Relaxed crystal structures

KLiSi2O5 (Cm), relaxed in r2SCAN:
{"group": "Cm", "cell": {"a": 9.019, "b": 5.238, "c": 5.883, "beta": 119.92}, "sites": [["K", "2a", 0, 0, 0], ["Li", "2a", 0.4043, 0, 0.8273], ["Si", "2a", 0.4245, 0, 0.3726], ["Si", "2a", 0.7483, 0, 0.3668], ["O", "2a", 0.3286, 0, 0.0657], ["O", "2a", 0.6331, 0, 0.5124], ["O", "2a", 0.6412, 0, 0.0613], ["O", "4b", 0.3733, 0.2455, 0.5012]]}

K2Si2O5 (Cm), relaxed in r2SCAN:
{"group": "Cm", "cell": {"a": 8.925, "b": 5.277, "c": 7.184, "beta": 126.37}, "sites": [["K", "2a", 0, 0, 0.06], ["K", "2a", 0.3026, 0, 0.7662], ["Si", "2a", 0.4679, 0, 0.4124], ["Si", "2a", 0.7985, 0, 0.4072], ["O", "2a", 0.3392, 0, 0.1435], ["O", "2a", 0.6962, 0, 0.5413], ["O", "2a", 0.6619, 0, 0.1384], ["O", "4b", 0.439, 0.2508, 0.5282]]}

KSi2BO6 (P1), relaxed in PBEsol:
{"group": "P1", "cell": {"a": 4.903, "b": 5.293, "c": 5.043, "alpha": 103.44, "beta": 92.66, "gamma": 100.49}, "sites": [["K", "1a", 0.69, 0.69, 0.69], ["B", "1a", 0.4549, 0.172, 0.8881], ["Si", "1a", 0.0224, 0.3945, 0.0869], ["Si", "1a", 0.2067, -0.0063, 0.3199], ["O", "1a", 0.3164, 0.3998, 0.9506], ["O", "1a", 0.9902, 0.702, 0.2187], ["O", "1a", 0.3336, -0.0063, 0.6199], ["O", "1a", 0.7546, 0.2608, 0.8665], ["O", "1a", 0.0318, 0.2332, 0.3289], ["O", "1a", 0.428, 0.017, 0.0951]]}
